Relaxed point defects in Na2BiNbO6 (R3)

Each is one defect in a periodic cell, named by the atoms that it adds and removes. Nearby atoms may have rearranged, and its site needn't be the most stable one. Unless it was free, the lattice is the bulk crystal's, which may come from another functional.

One O vacancy (Bi8Na16Nb8O47), relaxed in r2SCAN:
79
Lattice="5.4939 9.5157 0 0 -19.0313 0 0 6.3438 -10.4143" pbc="T T T"
Na 5.358 9.726 -10.082
Na 2.76 -4.831 -9.967
Na 5.383 0.004 -9.97
Na 2.718 4.72 -9.991
O 0.587 -5.062 -9.104
O 0.885 -7.719 -8.965
O 3.908 -6.597 -8.969
O 3.892 2.948 -9.023
O 0.57 4.58 -9.004
O 1.032 -11.196 -8.93
O 3.161 -0.262 -8.919
O 0.882 1.895 -8.937
O 3.499 6.632 -8.921
O 3.419 9.3 -8.937
O 3.561 -2.819 -8.798
Bi 0.039 -3.149 -8.269
Bi 0.024 -12.708 -8.069
Bi 2.694 -8.007 -8.047
Bi 2.715 1.581 -8.029
Nb 0.007 -6.298 -7.665
Nb 5.439 12.668 -7.554
Nb 2.805 7.849 -7.51
Nb 2.959 -1.564 -7.28
O 4.962 4.874 -6.809
O 2.131 -9.516 -6.672
O 1.657 -6.621 -6.716
O 4.84 -4.709 -6.713
O 4.373 1.912 -6.705
O 1.636 2.915 -6.68
O 1.649 6.545 -6.663
O 1.775 -2.772 -6.577
O 2.145 0.058 -6.593
O 4.393 7.673 -6.592
O 4.371 11.389 -6.636
O 4.585 -1.774 -6.462
Na 2.802 4.749 -5.659
Na 0.075 -9.384 -5.575
Na 2.722 -4.764 -5.623
Na 5.477 9.522 -5.596
Na 0.006 -3.142 -4.877
Na 0.059 -12.663 -4.773
Na 2.759 -7.918 -4.803
Na 2.748 1.614 -4.786
O 1.203 -14.429 -3.767
O 3.671 -6.013 -3.754
O 1.205 -4.903 -3.756
O 3.684 3.513 -3.766
O 3.377 6.218 -3.759
O 0.923 -10.743 -3.697
O 3.941 -9.646 -3.721
O 0.66 -8.07 -3.708
O 3.42 -3.313 -3.734
O 0.921 -1.258 -3.731
O 3.945 -0.113 -3.708
O 0.65 1.431 -3.738
Bi 0.009 -15.85 -2.858
Bi 0.01 -6.321 -2.851
Bi 2.756 -11.074 -2.827
Bi 2.763 -1.568 -2.846
Nb 2.749 4.782 -2.367
Nb 0.004 -9.491 -2.288
Nb 2.75 -4.743 -2.347
Nb 0.018 0.01 -2.33
O 2.16 -12.655 -1.467
O 4.425 -5.065 -1.458
O 2.156 -3.142 -1.468
O 1.667 3.465 -1.481
O 4.447 4.512 -1.49
O 1.688 -9.768 -1.396
O 4.929 -7.896 -1.45
O 1.654 -6.055 -1.45
O 4.405 -1.3 -1.437
O 1.691 -0.288 -1.443
O 4.924 1.636 -1.402
O 4.397 8.23 -1.432
Na 5.493 -3.231 -0.453
Na 2.852 -7.91 -0.449
Na 0.002 -3.138 -0.42
Na 2.67 1.589 -0.346
